Relaxed point defects in MoN2 (P-6m2)

Each is one defect in a periodic cell, named by the atoms that it adds and removes. Nearby atoms may have rearranged, and its site needn't be the most stable one. Unless it was free, the lattice is the bulk crystal's, which may come from another functional.

One interstitial He atom (HeMo8N16), relaxed in r2SCAN with the lattice free:
25
Lattice="2.9299 5.0748 0 2.9299 -5.0748 0 0 0 -7.7457" pbc="T T T"
N 2.862 -3.344 -6.513
N 1.465 -0.924 -6.513
N 4.395 -0.846 -6.508
N 2.997 1.731 -6.513
He 1.465 0.846 -5.809
N 2.862 -3.344 -5.106
N 1.465 -0.924 -5.106
N 4.395 -0.846 -5.111
N 2.997 1.731 -5.106
Mo 1.465 -2.537 -3.858
Mo 4.395 -2.531 -3.873
Mo 2.936 -0.003 -3.873
Mo 5.854 -0.003 -3.873
N 2.936 -3.387 -2.634
N 1.465 -0.839 -2.634
N 4.395 -0.846 -2.632
N 2.924 1.688 -2.634
N 2.936 -3.387 -1.239
N 1.465 -0.839 -1.239
N 4.395 -0.846 -1.241
N 2.924 1.688 -1.239
Mo 1.465 -2.537 -0.014
Mo 4.395 -2.531 0
Mo 2.936 -0.003 0
Mo 5.854 -0.003 0
